Relaxed point defects in ZnS (P63mc)

Each is one defect in a periodic cell, named by the atoms that it adds and removes. Nearby atoms may have rearranged, and its site needn't be the most stable one. Unless it was free, the lattice is the bulk crystal's, which may come from another functional.

One interstitial Si atom (S28SiZn28, charge +2), loosely relaxed in r2SCAN:
57
Lattice="-7.6173 -6.5968 0 -9.5216 3.2984 0 0 0 -12.4649" pbc="T T T"
S -13.326 -3.311 -10.153
S -9.585 -3.269 -10.162
S -7.607 -0.064 -10.166
S -11.365 0.044 -10.167
S -5.704 -3.275 -10.149
S -3.809 0.007 -10.139
S -0.027 0.003 -10.15
Zn -7.71 -4.329 -9.512
Zn -13.221 -1.043 -9.528
Zn -7.633 2.094 -9.514
Zn -11.436 -4.414 -9.364
Zn -9.516 -1.095 -9.359
Zn -5.685 -1.083 -9.367
Zn -1.931 -1.075 -9.359
Si -15.233 -2.188 -8.069
S -11.385 -4.412 -7.029
S -7.571 -4.412 -7.01
S -13.367 -1.124 -7.024
S -9.525 -1.085 -7.022
S -5.712 -1.05 -7.028
S -1.94 -1.113 -7.024
S -7.614 2.234 -7.019
Zn -9.603 -3.236 -6.165
Zn -7.618 -0.094 -6.156
Zn -11.347 0.05 -6.155
Zn -3.809 0.008 -6.188
Zn -13.214 -3.381 -6.118
Zn -5.701 -3.15 -6.114
Zn -0.116 -0.073 -6.115
S -13.321 -3.305 -3.859
S -9.509 -3.301 -3.886
S -5.708 -3.293 -3.855
S -11.438 -0.011 -3.879
S -7.62 0.008 -3.876
S -3.807 0.001 -3.891
S -9.524 3.295 -3.855
Zn -9.537 -5.503 -3.097
Zn -15.233 -2.204 -3.098
Zn -11.413 -2.21 -3.089
Zn -7.622 -2.194 -3.092
Zn -3.806 -2.184 -3.089
Zn -9.532 1.086 -3.094
Zn -5.704 1.081 -3.092
S -9.527 -5.494 -0.777
S -15.237 -2.203 -0.775
S -11.436 -2.195 -0.775
S -7.623 -2.216 -0.777
S -3.801 -2.194 -0.767
S -9.509 1.102 -0.779
S -5.711 1.087 -0.772
Zn -7.626 -6.592 -0.053
Zn -13.33 -3.309 -0.058
Zn -5.705 -3.294 -0.057
Zn -9.534 -3.294 -0.044
Zn -11.413 0.009 -0.049
Zn -7.613 -0.017 -0.049
Zn -3.802 0.004 -0.009

One interstitial Si atom (S28SiZn28, charge +4), loosely relaxed in r2SCAN:
57
Lattice="-7.6173 -6.5968 0 -9.5216 3.2984 0 0 0 -12.4649" pbc="T T T"
S -13.267 -3.258 -10.201
S -5.636 -3.261 -10.197
S -9.505 -3.241 -10.184
S -11.38 -0.011 -10.173
S -7.565 -0.015 -10.176
S -3.816 0.062 -10.181
S -17.09 -3.264 -9.708
Zn -2 -1.135 -9.695
Zn -7.575 -4.137 -9.464
Zn -7.379 2.111 -9.464
Zn -11.374 -4.345 -9.439
Zn -13.297 -1.08 -9.442
Zn -9.465 -1.061 -9.414
Zn -5.669 -1.089 -9.415
Si -17.068 -3.257 -7.549
S -11.456 -4.316 -7.102
S -9.415 -1.166 -7.08
S -5.71 -1.077 -7.076
S -13.293 -1.018 -7.105
S -7.567 -4.471 -7.036
S -1.748 -1.007 -7.047
S -7.664 2.275 -7.035
Zn -13.294 -3.157 -6.269
Zn -11.319 -0.258 -6.274
Zn -4.017 0.197 -6.262
Zn -9.566 -3.34 -6.23
Zn -5.594 -3.24 -6.225
Zn -7.621 -0.051 -6.212
Zn -1.654 -0.964 -4.743
S -13.249 -3.27 -3.98
S -5.688 -3.277 -3.95
S -3.692 0.028 -3.955
S -11.364 0.078 -3.957
S -9.454 -3.23 -3.945
S -7.53 0.024 -3.931
S -17.085 -3.265 -3.702
Zn -11.365 -2.255 -3.111
Zn -7.557 -2.165 -3.121
Zn -3.855 -2.214 -3.085
Zn -15.046 -2.114 -3.139
Zn -5.719 1.181 -3.115
Zn -9.478 -5.305 -2.982
Zn -9.347 1.032 -2.984
S -15.138 -2.151 -0.82
S -11.39 -2.177 -0.835
S -7.574 -2.175 -0.824
S -3.764 -2.18 -0.806
S -5.665 1.124 -0.835
S -9.526 -5.44 -0.698
Zn -17.089 -3.277 -0.709
S -9.474 1.055 -0.7
Zn -13.266 -3.299 -0.056
Zn -5.686 -3.252 -0.058
Zn -9.469 -3.206 -0.038
Zn -11.427 -0.011 -0.043
Zn -7.516 -0.003 -0.034
Zn -3.81 0.001 -0.047

One interstitial Si atom (S28SiZn28), loosely relaxed in r2SCAN:
57
Lattice="-7.6173 -6.5968 0 -9.5216 3.2984 0 0 0 -12.4649" pbc="T T T"
Si -7.762 -6.049 -10.482
S -13.348 -3.326 -10.168
S -5.644 -3.267 -10.177
S -9.615 -3.044 -10.161
S -7.527 -0.107 -10.191
S -11.551 -0.019 -10.178
S -3.709 0.097 -10.167
Zn -5.598 -1.106 -9.403
Zn -11.369 -4.293 -9.35
Zn -7.705 -4.052 -9.344
Zn -13.379 -1.171 -9.325
Zn -9.565 -0.877 -9.339
Zn -2.243 -1.312 -9.122
Zn -7.209 1.901 -9.141
S -9.465 2.465 -8.981
S -5.72 -1.118 -7.072
S -11.347 -4.388 -7.027
S -7.61 -4.334 -7.04
S -13.34 -1.134 -7.006
S -9.533 -1.024 -7.018
S -2.117 -1.135 -6.816
S -7.364 2.132 -6.826
Zn -9.501 3.254 -6.528
Zn -5.703 -3.299 -6.25
Zn -9.481 -3.238 -6.252
Zn -7.591 -0.064 -6.189
Zn -11.47 -0.038 -6.178
Zn -3.951 0.053 -6.16
Zn -13.165 -3.28 -6.137
S -9.517 3.292 -4.063
S -9.51 -3.27 -3.933
S -5.704 -3.29 -3.932
S -11.441 -0.015 -3.877
S -7.606 -0.025 -3.88
S -3.841 0.023 -3.866
S -13.29 -3.29 -3.847
Zn -9.497 -5.494 -3.236
Zn -15.257 -2.21 -3.227
Zn -9.521 1.116 -3.22
Zn -11.398 -2.2 -3.089
Zn -7.608 -2.222 -3.121
Zn -3.816 -2.191 -3.139
Zn -5.734 1.109 -3.099
S -9.551 -5.455 -0.911
S -15.227 -2.192 -0.891
S -9.518 1.027 -0.88
S -11.444 -2.198 -0.779
S -7.618 -2.223 -0.797
S -3.814 -2.182 -0.806
S -5.714 1.099 -0.775
Zn -9.536 3.222 -0.217
Zn -13.364 -3.293 -0.054
Zn -7.607 -0.019 -0.052
Zn -3.771 0.021 -0.062
Zn -9.53 -3.287 -0.02
Zn -5.707 -3.314 -0.048
Zn -11.444 0.013 -0.049

One interstitial Si atom (S28SiZn28, charge -2), loosely relaxed in r2SCAN:
57
Lattice="-7.6173 -6.5968 0 -9.5216 3.2984 0 0 0 -12.4649" pbc="T T T"
Zn -17.086 -3.257 -12.46
Zn -11.45 0.047 -12.42
Si -8.138 -6.266 -10.284
S -13.143 -3.422 -10.217
S -5.799 -3.276 -10.174
S -9.663 -2.949 -10.211
S -7.726 -0.029 -10.161
S -4.012 0.024 -10.182
S -11.726 -0.004 -10.118
Zn -11.223 -4.421 -9.405
Zn -7.885 -4.134 -9.408
Zn -5.824 -1.139 -9.397
Zn -2.071 -1.093 -9.424
Zn -13.609 -1.318 -9.334
Zn -9.75 -0.844 -9.33
Zn -7.052 1.827 -9.072
S -16.019 -3.065 -8.924
S -11.319 -4.426 -7.055
S -5.642 -1.193 -7.055
S -7.704 -4.213 -6.987
S -13.345 -1.186 -6.991
S -1.904 -1.128 -7.047
S -9.56 -1.022 -7.001
Zn -16.957 -3.333 -6.772
S -7.281 1.886 -6.698
Zn -5.722 -3.368 -6.252
Zn -3.768 -0.022 -6.278
Zn -13.166 -3.355 -6.161
Zn -9.552 -3.204 -6.2
Zn -11.49 0.026 -6.239
Zn -7.544 -0.263 -6.106
S -9.502 3.287 -4.105
S -13.278 -3.309 -3.851
S -9.542 -3.285 -3.889
S -5.714 -3.331 -3.912
S -11.443 0.007 -3.911
S -3.817 -0.022 -3.945
S -7.641 -0.083 -3.809
Zn -9.484 -5.539 -3.228
Zn -15.269 -2.26 -3.191
Zn -5.722 1.066 -3.155
Zn -9.537 1.153 -3.17
Zn -7.619 -2.274 -3.078
Zn -11.416 -2.169 -3.085
Zn -3.826 -2.215 -3.131
S -9.586 -5.474 -0.914
S -15.19 -2.184 -0.871
S -11.439 -2.15 -0.798
S -7.637 -2.216 -0.773
S -3.832 -2.184 -0.811
S -9.556 1.099 -0.844
S -5.752 1.089 -0.829
Zn -13.321 -3.312 -0.049
Zn -9.555 -3.318 -0.034
Zn -5.724 -3.31 -0.008
Zn -7.668 0.017 -0.039
Zn -3.82 0.025 -0.033

One interstitial Si atom (S28SiZn28, charge -1, atomic moments summing to 0.5 μB), loosely relaxed in r2SCAN:
57
Lattice="-7.6173 -6.5968 0 -9.5216 3.2984 0 0 0 -12.4649" pbc="T T T"
Zn -9.528 -3.291 -12.458
Si -8.065 -6.204 -10.395
S -13.315 -3.295 -10.172
S -5.697 -3.333 -10.168
S -7.537 -0.114 -10.2
S -11.578 0.054 -10.171
S -3.932 0.101 -10.176
S -9.611 -2.997 -10.148
Zn -11.349 -4.299 -9.39
Zn -7.76 -4.175 -9.377
Zn -5.688 -1.191 -9.386
Zn -13.377 -1.144 -9.332
Zn -2.19 -1.107 -9.278
Zn -9.592 -0.797 -9.341
Zn -7.108 1.895 -9.116
S -9.299 2.345 -8.921
S -5.729 -1.151 -7.053
S -11.309 -4.386 -7.049
S -7.582 -4.348 -7.044
S -13.315 -1.132 -7.007
S -9.533 -1.016 -7.012
S -2.127 -1.096 -6.908
S -7.257 2.1 -6.766
Zn -9.459 3.214 -6.637
Zn -9.449 -3.242 -6.271
Zn -5.686 -3.326 -6.238
Zn -7.587 -0.079 -6.172
Zn -11.467 0.028 -6.215
Zn -3.941 0.048 -6.19
Zn -13.096 -3.267 -6.12
S -9.514 3.296 -4.103
S -9.5 -3.267 -3.941
S -5.698 -3.299 -3.914
S -11.438 0.011 -3.893
S -7.611 -0.028 -3.86
S -3.836 0.03 -3.886
S -13.269 -3.273 -3.829
Zn -9.484 -5.494 -3.23
Zn -15.269 -2.226 -3.211
Zn -9.521 1.144 -3.212
Zn -11.377 -2.175 -3.085
Zn -7.604 -2.227 -3.102
Zn -3.814 -2.18 -3.127
Zn -5.73 1.115 -3.104
S -9.563 -5.444 -0.914
S -15.239 -2.207 -0.884
S -9.514 1.033 -0.884
S -11.436 -2.183 -0.78
S -7.61 -2.231 -0.787
S -3.819 -2.178 -0.799
S -5.726 1.114 -0.789
Zn -9.535 3.222 -0.116
Zn -13.364 -3.282 -0.049
Zn -5.703 -3.338 -0.028
Zn -11.436 0.028 -0.029
Zn -7.608 -0.018 -0.049
Zn -3.783 0.039 -0.049

One interstitial Si atom (S28SiZn28, charge +1, atomic moments summing to 0.5 μB), loosely relaxed in r2SCAN:
57
Lattice="-7.6173 -6.5968 0 -9.5216 3.2984 0 0 0 -12.4649" pbc="T T T"
S -13.306 -3.328 -10.187
S -9.529 -3.284 -10.165
S -5.712 -3.254 -10.192
S -11.429 0.015 -10.154
S -7.626 -0.015 -10.158
S -0.025 -0.007 -10.187
S -3.8 0.004 -10.15
Zn -7.631 -4.367 -9.457
Zn -13.331 -1.1 -9.474
Zn -11.407 -4.402 -9.398
Zn -9.536 -1.091 -9.396
Zn -5.705 -1.076 -9.399
Zn -1.91 -1.094 -9.383
Zn -7.616 2.178 -9.442
Si -15.27 -2.197 -7.704
S -11.431 -4.416 -7.05
S -5.65 -1.121 -7.052
S -7.72 -4.234 -7.006
S -13.272 -1.084 -6.993
S -9.564 -1.06 -7.05
S -1.874 -1.036 -7.034
S -7.556 2.007 -7.011
Zn -17.118 -3.298 -6.157
Zn -9.684 -3.188 -6.191
Zn -7.583 -0.201 -6.196
Zn -3.788 0.008 -6.208
Zn -11.332 0.132 -6.179
Zn -13.273 -3.395 -6.134
Zn -5.7 -3.216 -6.121
S -17.13 -3.295 -3.879
S -13.332 -3.313 -3.858
S -9.536 -3.292 -3.895
S -11.427 0.013 -3.888
S -7.625 -0.021 -3.894
S -3.804 0.005 -3.896
S -5.711 -3.309 -3.848
Zn -9.529 -5.497 -3.114
Zn -15.234 -2.211 -3.083
Zn -11.428 -2.192 -3.103
Zn -7.635 -2.208 -3.096
Zn -3.803 -2.184 -3.097
Zn -9.516 1.093 -3.103
Zn -5.721 1.068 -3.101
S -9.534 -5.493 -0.79
S -15.233 -2.196 -0.766
S -11.429 -2.193 -0.792
S -7.634 -2.207 -0.785
S -3.798 -2.195 -0.783
S -9.516 1.086 -0.781
S -5.712 1.086 -0.784
Zn -13.321 -3.309 -0.052
Zn -5.711 -3.281 -0.055
Zn -0.012 -0.003 -0.054
Zn -9.534 -3.298 -0.032
Zn -11.423 0.003 -0.023
Zn -7.612 -0.012 -0.024
Zn -3.806 0.001 -0.013

One interstitial Si atom (S28SiZn28, charge +3, atomic moments summing to 0.6 μB), relaxed in r2SCAN:
57
Lattice="-7.6173 -6.5968 0 -9.5216 3.2984 0 0 0 -12.4649" pbc="T T T"
S -13.259 -3.26 -10.211
S -5.628 -3.266 -10.211
S -9.492 -3.244 -10.188
S -11.387 -0.006 -10.184
S -7.571 -0.012 -10.19
S -3.803 0.055 -10.189
Zn -1.975 -1.131 -9.602
S -17.09 -3.267 -9.537
Zn -11.367 -4.35 -9.424
Zn -7.56 -4.155 -9.432
Zn -13.296 -1.085 -9.416
Zn -9.474 -1.061 -9.401
Zn -5.671 -1.09 -9.416
Zn -7.391 2.124 -9.445
Si -17.044 -3.248 -7.288
S -11.372 -4.351 -7.089
S -7.534 -4.286 -7.076
S -2.063 -1.173 -7.086
S -13.34 -1.105 -7.088
S -9.473 -1.099 -7.066
S -5.74 -1.075 -7.084
S -7.484 2.202 -7.084
Zn -9.509 -3.286 -6.252
Zn -13.231 -3.246 -6.268
Zn -11.417 -0.178 -6.324
Zn -7.626 -0.01 -6.252
Zn -3.97 0.119 -6.32
Zn -5.601 -3.227 -6.249
Zn -1.684 -0.971 -4.83
S -13.239 -3.268 -3.966
S -5.671 -3.266 -3.955
S -3.702 0.04 -3.951
S -11.371 0.073 -3.953
S -9.456 -3.229 -3.947
S -7.541 0.029 -3.946
S -17.096 -3.268 -3.798
Zn -15.057 -2.113 -3.159
Zn -11.358 -2.231 -3.114
Zn -7.556 -2.161 -3.144
Zn -3.836 -2.199 -3.089
Zn -5.715 1.173 -3.131
Zn -9.465 -5.324 -3.012
Zn -9.364 1.059 -3.018
S -15.148 -2.157 -0.834
S -11.384 -2.171 -0.832
S -7.569 -2.174 -0.839
S -3.763 -2.176 -0.807
S -5.662 1.126 -0.84
S -9.515 -5.438 -0.718
S -9.471 1.068 -0.723
Zn -17.09 -3.276 -0.616
Zn -13.261 -3.295 -0.054
Zn -5.684 -3.252 -0.058
Zn -9.464 -3.203 -0.033
Zn -11.422 -0.002 -0.04
Zn -7.516 -0.002 -0.037
Zn -3.803 0.005 -0.044
